Relaxed surfaces of Se3Y3Bi8Sc6CaK3Ni6 (P3m1)

Miller indices refer to the conventional cell with roughly a = 4.4 Å, c = 48.0 Å. A slab's termination, or an adsorbate's site, needn't be the most stable one. Unless it was free, the lattice is the bulk crystal's, which may come from another functional.

A (11-22) slab (40 Bi, 5 Ca, 15 K, 30 Ni, 30 Sc, 15 Se and 15 Y atoms), relaxed in r2SCAN with the first 56 atoms held:
150
Lattice="7.5789 0 0 0 48.2632 0 0 0 26.3719" pbc="T T F"
Sc 0 4.861 11.161
Bi 2.526 6.639 11.323
Ca 1.263 30.198 11.271
Ni 0 7.53 11.404
Se 3.789 32.034 11.438
Sc 5.053 8.434 11.486
Bi 0 10.217 11.648
Y 6.316 33.601 11.58
Ni 5.053 11.11 11.73
Se 1.263 35.085 11.715
Sc 2.526 12.012 11.812
K 3.789 37.224 11.91
Bi 5.053 13.795 11.974
Ni 2.526 14.688 12.055
Sc 0 15.592 12.138
Bi 2.526 17.373 12.3
K 6.316 41.392 12.29
Ni 0 18.269 12.381
Sc 5.053 19.171 12.464
Bi 0 20.956 12.626
Ni 5.053 21.807 12.703
K 1.263 45.563 12.669
Sc 2.526 22.825 12.796
Bi 5.053 24.472 12.946
Se 3.789 47.713 12.865
Y 6.316 0.897 12.997
Y 0 26.386 13.12
Bi 1.263 2.86 13.175
Ni 6.316 3.751 13.257
Sc 3.789 4.663 13.34
Bi 2.526 28.162 13.282
Ca 5.053 30 13.449
Bi 6.316 6.441 13.501
Ni 3.789 7.332 13.583
Se 0 31.836 13.616
Sc 1.263 8.236 13.665
Bi 3.789 10.019 13.827
Y 2.526 33.402 13.759
Ni 1.263 10.912 13.908
Se 5.053 34.887 13.894
Sc 6.316 11.814 13.991
K 0 37.025 14.089
Bi 1.263 13.597 14.153
Ni 6.316 14.49 14.234
Sc 3.789 15.393 14.316
Bi 6.316 17.175 14.479
K 2.526 41.193 14.468
Ni 3.789 18.071 14.56
Sc 1.263 18.973 14.642
Bi 3.789 20.757 14.805
K 5.053 45.365 14.848
Ni 1.263 21.609 14.882
Sc 6.316 22.626 14.975
Se 0 47.515 15.044
Bi 1.263 24.274 15.125
Y 2.526 0.699 15.176
K 6.296 42.31 7.527
Bi 2.688 17.883 7.776
K 1.622 46.529 7.859
Bi 0.129 21.439 8.069
Sc 0.348 16.122 8.152
Ni 0.099 18.715 8.237
Sc 5.183 19.656 8.249
Bi 5.112 24.874 8.262
Se 4.145 0.024 8.538
Ni 5.15 22.225 8.55
Bi 1.365 3.399 8.616
Sc 2.691 23.172 8.599
Bi 2.477 28.632 8.588
Bi 6.403 6.962 8.918
Y 0.05 26.766 8.875
Y 6.461 1.478 8.99
Ni 6.393 4.267 9.121
Sc 3.906 5.151 9.106
Bi 3.856 10.475 9.25
Ca 5.027 30.397 9.245
Ni 3.867 7.775 9.419
Sc 1.353 8.674 9.433
K 7.225 37.188 9.43
Se 0.008 32.253 9.451
Se 4.769 35.136 9.605
Ni 1.329 11.277 9.729
Sc 6.288 12.272 9.701
Bi 1.325 13.911 9.699
Y 2.446 33.657 9.784
K 2.471 41.626 9.841
Ni 6.363 14.901 9.896
Sc 3.763 15.786 9.879
Bi 6.276 17.551 10.141
Ni 3.821 18.473 10.212
Sc 1.264 19.376 10.257
K 5.133 45.871 10.389
Bi 3.792 21.124 10.496
Ni 1.307 22.023 10.529
Sc 6.318 23.029 10.585
Y 2.605 1.126 10.68
Bi 1.274 24.687 10.735
Y 3.759 26.613 10.743
Se 0.128 47.898 10.695
Bi 5.036 3.113 11.059
Ni 2.549 3.977 11.065
Bi 6.31 28.343 11.07
Bi 5.008 2.727 15.295
Ni 2.527 3.577 15.449
Y 3.749 26.148 15.49
Bi 6.283 27.907 15.496
Sc 7.569 4.469 15.569
Se 3.794 31.485 15.591
Bi 2.496 6.237 15.651
Ca 1.268 29.641 15.744
Ni 0.019 7.158 15.778
Sc 5.039 8.032 15.892
Y 6.221 33.173 15.907
Bi 7.562 9.808 15.969
Se 1.115 34.794 15.972
Ni 5.079 10.746 16.085
Sc 2.545 11.614 16.217
Bi 5.006 13.476 16.35
K 3.718 36.796 16.347
Ni 2.496 14.307 16.414
Sc 0.139 15.219 16.493
Ni 0.106 17.965 16.56
Sc 5.169 18.846 16.703
Bi 2.645 17.027 16.846
Ni 5.153 21.47 16.878
Sc 2.663 22.415 16.999
Y 6.363 0.744 17.056
K 6.44 40.74 17.063
Se 4.064 47.456 17.118
Bi 0.121 20.604 17.192
Ni 6.352 3.509 17.43
Y 0.04 25.954 17.361
Y 2.373 32.89 17.469
Sc 3.867 4.378 17.587
Bi 5.102 24.012 17.626
Ca 4.992 29.613 17.644
K 1.482 45.783 17.562
Bi 1.334 2.523 17.732
Ni 3.834 7.017 17.755
Se 7.546 31.482 17.754
Sc 1.35 7.933 17.899
Bi 2.494 27.695 18.038
Bi 6.387 6.129 18.113
Ni 1.332 10.586 18.081
Se 4.663 34.253 18.123
Sc 6.368 11.481 18.192
Bi 3.869 9.654 18.416
Ni 6.509 13.904 18.396
Bi 1.374 13.208 18.67
K 7.213 36.032 18.741
